Relaxed surfaces of CeNi2 (Fd-3m)

Miller indices refer to the conventional cell with roughly a = 7.1 Å. A slab's termination, or an adsorbate's site, needn't be the most stable one. Unless it was free, the lattice is the bulk crystal's, which may come from another functional.

A (111) slab (16 Ce and 32 Ni atoms), relaxed in r2SCAN with the first 22 atoms held:
48
Lattice="5.0358 0 0 0 8.7222 0 0 0 32.0267" pbc="T T F"
Ni 1.259 0.727 12.416
Ni 3.777 5.088 12.416
Ce 3.777 2.181 12.93
Ce 1.259 6.542 12.93
Ni 0 0 14.471
Ni 2.518 0 14.471
Ni 1.259 2.181 14.471
Ni 0 4.361 14.471
Ni 2.518 4.361 14.471
Ni 3.777 6.542 14.471
Ce 3.777 2.181 16.013
Ce 1.259 6.542 16.013
Ni 1.259 3.634 16.527
Ni 3.777 7.995 16.527
Ce 1.259 0.727 17.041
Ce 3.777 5.088 17.041
Ni 3.777 0.727 18.583
Ni 0 2.907 18.583
Ni 2.518 2.907 18.583
Ni 1.259 5.088 18.583
Ni 0 7.268 18.583
Ni 2.518 7.268 18.583
Ce 1.259 0.74 8.015
Ce 3.777 6.71 8.259
Ni 3.777 2.03 8.443
Ni 1.259 6.643 8.44
Ce 1.259 3.728 8.492
Ni 3.777 3.656 10.258
Ni 0.015 1.484 10.381
Ni 2.502 1.484 10.381
Ni 0.008 5.742 10.373
Ni 2.51 5.742 10.373
Ni 1.259 7.989 10.408
Ce 3.777 8.071 11.67
Ce 1.259 3.572 11.817
Ce 3.777 4.795 20.221
Ce 1.259 1.18 20.274
Ni 1.259 6.519 20.593
Ni 3.777 2.152 20.656
Ce 3.777 7.904 20.891
Ni 2.536 5.864 22.599
Ni 5.018 5.864 22.599
Ni 1.259 7.992 22.617
Ni 2.539 1.373 22.661
Ni 5.014 1.373 22.661
Ni 3.777 3.59 22.652
Ce 1.259 3.731 23.288
Ce 3.777 8.025 23.951

A (111) slab (8 Ce and 16 Ni atoms), relaxed in r2SCAN with the first 8 atoms held:
24
Lattice="5.0358 0 0 -2.5179 4.3611 0 0 0 30.4848" pbc="T T F"
Ni 3.777 0.727 12.416
Ce 1.259 2.181 12.93
Ni 0 0 14.471
Ni 2.518 0 14.471
Ni -1.259 2.181 14.471
Ce 1.259 2.181 16.013
Ni -1.259 3.634 16.527
Ce 3.777 0.727 17.041
Ce 3.777 0.727 7.801
Ni 1.259 2.181 8.417
Ce -1.259 3.634 8.661
Ni -0.011 1.448 10.361
Ni 2.529 1.448 10.361
Ni 1.259 3.647 10.361
Ce -1.259 3.634 11.842
Ni 1.259 0.713 18.557
Ni -0.012 2.914 18.557
Ni 2.53 2.914 18.557
Ce 3.777 0.727 20.123
Ni 1.259 2.181 20.523
Ni -0.002 1.453 22.483
Ni 2.52 1.453 22.483
Ni 1.259 3.636 22.483
Ce -1.259 3.634 22.899

A (100) slab (16 Ce and 32 Ni atoms), relaxed in r2SCAN:
48
Lattice="7.1216 0 0 0 7.1216 0 0 0 29.8233" pbc="T T F"
Ce 6.231 0.89 8.179
Ni 3.671 0.171 8.891
Ni 1.67 1.61 8.891
Ni 6.951 3.451 8.891
Ni 5.512 5.451 8.891
Ce 4.018 3.103 8.988
Ce 1.323 5.799 8.988
Ni 1.779 3.559 10.424
Ni 3.563 5.343 10.424
Ni 5.371 0.03 10.625
Ni 7.092 1.75 10.625
Ce 2.671 0.89 11.302
Ce 6.231 4.451 11.302
Ni 3.575 3.547 12.188
Ni 1.766 5.355 12.188
Ni 5.324 1.797 12.275
Ni 0.017 7.105 12.275
Ce 0.945 2.725 13.221
Ce 4.397 6.177 13.221
Ni 3.542 1.792 14.008
Ni 5.33 3.58 14.008
Ni 0.011 5.322 14.008
Ni 1.799 7.11 14.008
Ce 6.231 0.89 14.826
Ce 2.671 4.451 14.998
Ni 3.572 0.019 15.815
Ni 1.769 1.761 15.815
Ni 7.103 3.55 15.815
Ni 5.36 5.353 15.815
Ce 4.505 2.616 16.602
Ce 0.836 6.286 16.602
Ni 1.763 3.544 17.548
Ni 3.578 5.358 17.548
Ni 0.014 1.794 17.636
Ni 5.327 7.108 17.636
Ce 2.671 0.89 18.522
Ce 6.231 4.451 18.522
Ni 3.531 3.591 19.198
Ni 1.81 5.311 19.198
Ni 5.339 1.782 19.4
Ni 0.002 7.12 19.4
Ce 0.457 2.238 20.836
Ce 4.884 6.664 20.836
Ni 3.39 1.89 20.933
Ni 5.231 3.732 20.933
Ni 0.11 5.17 20.933
Ni 1.951 7.012 20.933
Ce 2.671 4.451 21.644

A (311) slab (20 Ce and 40 Ni atoms), relaxed in r2SCAN:
60
Lattice="8.7222 0 0 2.9074 9.6427 0 0 0 26.3163" pbc="T T F"
Ni 5.035 5.048 8.247
Ce 4.32 2.409 8.394
Ce 7.81 1.688 8.586
Ce 9.356 6.35 8.556
Ce 6.019 7.616 8.578
Ni 2.068 1.996 9.006
Ni 7.196 4.4 8.974
Ni 2.797 4.488 9.025
Ni 3.533 6.816 9.017
Ni 8.558 9.281 9.025
Ni 4.212 9.316 9.055
Ni 9.384 3.752 9.915
Ni 10.788 8.564 9.895
Ce 3.812 0.188 10.685
Ce 5.26 4.95 10.776
Ni 6.583 0.714 11.014
Ni 7.279 3.013 11.02
Ni 8.007 5.536 10.987
Ni 8.687 7.837 10.991
Ni 2.927 3.068 11.05
Ni 4.352 7.887 11.059
Ce 0.829 1.034 11.357
Ce 2.224 5.929 11.359
Ni 6.524 7.239 12.026
Ni 5.093 2.4 12.052
Ce 9.414 3.722 12.79
Ce 10.851 8.566 12.832
Ni 8.703 6.58 13.149
Ni 2.923 1.741 13.153
Ni 7.288 1.748 13.168
Ni 3.634 4.164 13.158
Ni 4.346 6.587 13.163
Ni 5.088 8.985 13.158
Ce 6.577 4.606 13.526
Ce 8.047 9.404 13.484
Ni 0.744 1.088 14.291
Ni 2.175 5.927 14.264
Ce 5.045 2.398 14.958
Ce 6.44 7.294 14.959
Ni 2.916 0.441 15.257
Ni 7.303 0.491 15.326
Ni 7.984 2.792 15.33
Ni 4.341 5.26 15.266
Ni 8.711 5.315 15.296
Ni 9.408 7.614 15.302
Ce 2.008 3.378 15.54
Ce 3.456 8.14 15.632
Ni 6.607 4.575 16.401
Ni 8.11 9.407 16.421
Ni 3.736 1.512 17.299
Ni 4.471 3.84 17.291
Ni 8.795 3.928 17.342
Ni 5.201 6.332 17.31
Ni 5.964 8.655 17.261
Ni 10.34 8.69 17.292
Ce 1.25 0.712 17.738
Ce 8.181 6.64 17.73
Ce 6.635 1.977 17.76
Ce 2.948 5.919 17.923
Ni 2.234 3.28 18.069

A (331) slab (28 Ce and 56 Ni atoms), relaxed in r2SCAN with the first 30 atoms held:
84
Lattice="5.0358 0 0 0 21.9503 0 0 0 27.0167" pbc="T T F"
Ni 0 1.733 11.875
Ni 2.518 1.733 11.875
Ni 1.259 7.221 11.875
Ni 0 12.708 11.875
Ni 2.518 12.708 11.875
Ni 3.777 18.196 11.875
Ce 1.259 10.109 12.487
Ce 3.777 21.084 12.487
Ni 3.777 3.755 12.691
Ni 1.259 14.73 12.691
Ce 3.777 8.376 12.896
Ce 1.259 19.351 12.896
Ni 1.259 0.289 13.508
Ni 0 5.776 13.508
Ni 2.518 5.776 13.508
Ni 3.777 11.264 13.508
Ni 0 16.752 13.508
Ni 2.518 16.752 13.508
Ce 1.259 3.177 14.121
Ce 3.777 14.152 14.121
Ni 1.259 7.798 14.325
Ni 3.777 18.773 14.325
Ce 3.777 1.444 14.529
Ce 1.259 12.419 14.529
Ni 3.777 4.332 15.142
Ni 0 9.82 15.142
Ni 2.518 9.82 15.142
Ni 1.259 15.307 15.142
Ni 0 20.795 15.142
Ni 2.518 20.795 15.142
Ce 1.259 2.305 7.664
Ni 3.777 2.719 8.01
Ce 3.777 7.259 8.063
Ce 1.259 18.799 8.125
Ni 2.53 4.728 8.78
Ni 5.023 4.728 8.78
Ni 3.777 10.171 8.797
Ni 1.259 21.491 8.848
Ce 1.259 10.448 8.892
Ni 0.018 15.808 9.016
Ni 2.5 15.808 9.016
Ce 3.777 0.238 9.171
Ce 3.777 13.041 9.273
Ni 1.259 6.693 9.414
Ni 3.777 17.831 9.393
Ni 2.532 8.597 10.248
Ni 5.021 8.597 10.248
Ni 1.259 14.002 10.217
Ni 2.535 19.764 10.232
Ni 5.018 19.764 10.232
Ni 3.777 3.121 10.3
Ce 1.259 17.132 10.873
Ce 1.259 3.902 10.993
Ce 3.777 5.995 11.006
Ni 3.777 10.687 11.117
Ni 1.259 21.75 11.143
Ce 3.777 15.253 11.331
Ce 3.777 7.275 15.686
Ni 1.259 0.778 15.873
Ni 3.777 11.841 15.9
Ce 3.777 16.533 16.011
Ce 1.259 18.626 16.024
Ce 1.259 5.396 16.144
Ni 3.777 19.407 16.716
Ni 2.535 2.764 16.785
Ni 5.018 2.764 16.785
Ni 1.259 8.526 16.8
Ni 2.532 13.931 16.769
Ni 5.021 13.931 16.769
Ni 3.777 4.697 17.624
Ni 1.259 15.835 17.603
Ce 3.777 9.487 17.744
Ce 3.777 0.339 17.845
Ni 0.018 6.72 18.001
Ni 2.5 6.72 18.001
Ce 1.259 12.08 18.124
Ni 1.259 1.037 18.168
Ni 3.777 12.357 18.219
Ni 2.53 17.8 18.237
Ni 5.023 17.8 18.237
Ce 1.259 3.729 18.892
Ce 3.777 15.269 18.954
Ni 3.777 19.809 19.007
Ce 1.259 20.223 19.352
